Relaxed structures: I-42d SiO2(110) on Aea2 Si2CN4(100)

4 cells of SiO2(110) on 3 of Si2CN4(100), with [1-11] along [01-3]; the film is strained by +0.9% and −0.6% in the plane and −0.2% along its normal. The learned potential PET-MAD placed the film on the substrate, for up to three pairs of terminations. DFT then relaxed up to 6 Å on each side of the interface, with the rest of the substrate held and the rest of the film rigid, and the same atoms of each slab alone.

The strained slab of I-42d SiO2(110) alone (88 O and 44 Si atoms), relaxed in r2SCAN+rVV10:
132
Lattice="7.2527 6.9684 0 -7.2527 6.9684 0 0 0 33.6" pbc="T T F"
O 2.404 3.823 7.764
O 2.431 10.814 7.762
Si 1.503 4.595 8.938
Si -3.986 9.977 8.934
Si 3.254 9.96 8.933
Si 1.526 11.586 8.932
O -2.4 3.139 9.038
O -0.075 4.276 8.98
O -5.624 6.219 9.018
O 1.585 6.198 9.018
O -4.241 8.393 8.991
O 2.94 8.385 8.954
O -2.391 10.18 9
O -0.058 11.29 8.969
Si 2.424 7.223 9.948
Si -1.161 3.603 9.977
Si -4.771 7.219 9.963
Si -1.162 10.633 9.956
O 2.41 3.817 10.1
O 2.401 10.777 10.097
O -3.588 6.32 10.562
O 3.618 6.362 10.578
O -0.365 2.424 10.733
O -0.394 9.454 10.739
O -1.76 4.551 11.132
O -1.773 11.587 11.098
O -5.602 7.843 11.196
O 1.583 7.857 11.166
Si -2.797 5.611 11.767
Si 4.43 5.645 11.763
Si 0.739 2.04 11.858
Si 0.708 9.036 11.851
O -1.942 6.808 12.401
O 5.292 6.833 12.407
O 1.604 3.247 12.466
O 1.602 10.217 12.467
O -3.72 4.943 12.923
O 3.529 4.946 12.92
O -0.042 1.48 13.145
O -0.067 8.466 13.138
Si 2.623 3.779 13.604
Si -1.003 7.263 13.604
Si 6.249 7.263 13.604
Si 2.623 10.747 13.604
O -0.099 6.019 14.091
O -3.725 9.503 14.091
O 3.527 9.503 14.091
O -0.099 12.987 14.091
O 1.716 4.279 14.841
O -1.91 7.763 14.841
O 5.343 7.763 14.841
O 1.716 11.247 14.841
Si 0.81 5.521 15.328
Si -2.817 9.006 15.328
Si 4.436 9.006 15.328
Si 0.81 12.49 15.328
O -1.916 3.282 15.818
O -5.542 6.766 15.818
O 1.711 6.766 15.818
O -1.916 10.25 15.818
O -0.099 5.021 16.562
O -3.725 8.505 16.562
O 3.527 8.505 16.562
O -0.099 11.989 16.562
Si -1.003 3.779 17.052
Si -4.63 7.263 17.052
Si 2.623 7.263 17.052
Si -1.003 10.747 17.052
O -0.099 2.534 17.539
O -3.725 6.019 17.539
O 3.527 6.019 17.539
O -0.099 9.503 17.539
O -1.91 4.279 18.289
O -5.536 7.763 18.289
O 1.716 7.763 18.289
O -1.91 11.247 18.289
Si 0.81 2.037 18.776
Si -2.816 5.521 18.776
Si 4.436 5.521 18.776
Si 0.81 9.006 18.776
O 1.711 3.282 19.267
O -1.916 6.766 19.267
O 5.337 6.766 19.267
O 1.711 10.25 19.267
O -0.099 1.537 20.01
O -3.725 5.021 20.01
O 3.527 5.021 20.01
O -0.099 8.505 20.01
Si 2.623 3.779 20.5
Si -1.003 7.263 20.5
Si 6.249 7.263 20.5
Si 2.623 10.747 20.5
O -0.099 6.019 20.987
O -3.725 9.503 20.987
O 3.527 9.503 20.987
O -0.099 12.987 20.987
O 1.714 4.273 21.741
O -1.913 7.757 21.741
O 5.34 7.757 21.741
O 1.714 11.241 21.741
Si 0.797 5.509 22.227
Si -2.83 8.993 22.227
Si 4.423 8.993 22.227
Si 0.797 12.477 22.227
O -1.942 3.261 22.756
O -5.568 6.746 22.756
O 1.684 6.746 22.756
O -1.942 10.23 22.756
O -0.128 5.005 23.446
O -3.754 8.489 23.446
O 3.499 8.489 23.446
O -0.128 11.974 23.446
Si -1.04 3.787 23.98
Si -4.666 7.271 23.98
Si 2.587 7.271 23.98
Si -1.04 10.755 23.98
O -0.141 2.546 24.502
O -3.767 6.03 24.502
O 3.486 6.03 24.502
O -0.141 9.514 24.502
O -1.933 4.378 25.191
O -5.559 7.862 25.191
O 1.694 7.862 25.191
O -1.932 11.346 25.191
Si 1.121 2.363 25.49
Si -2.505 5.848 25.49
Si 4.748 5.848 25.49
Si 1.121 9.332 25.49
O 1.69 3.434 26.388
O -1.936 6.919 26.388
O 5.317 6.919 26.388
O 1.69 10.403 26.388
